Relaxed crystal structures

Ag2CdSiS4 (Pc), relaxed in r2SCAN:
{"group": "Pn", "cell": {"a": 7.947, "b": 6.818, "c": 6.592, "beta": 89.56}, "sites": [["Ag", "2a", 0.245, 0.1843, 0], ["Cd", "2a", 0.7577, 0.1855, -0.0125], ["Ag", "2a", -0.0028, 0.3517, 0.4778], ["Si", "2a", 0.0023, 0.683, 0.9803], ["S", "2a", 0.004, 0.3903, 0.8648], ["S", "2a", 0.0007, 0.6873, 0.3032], ["S", "2a", 0.2244, 0.8272, 0.8723], ["S", "2a", 0.7781, 0.8258, 0.8786]]}
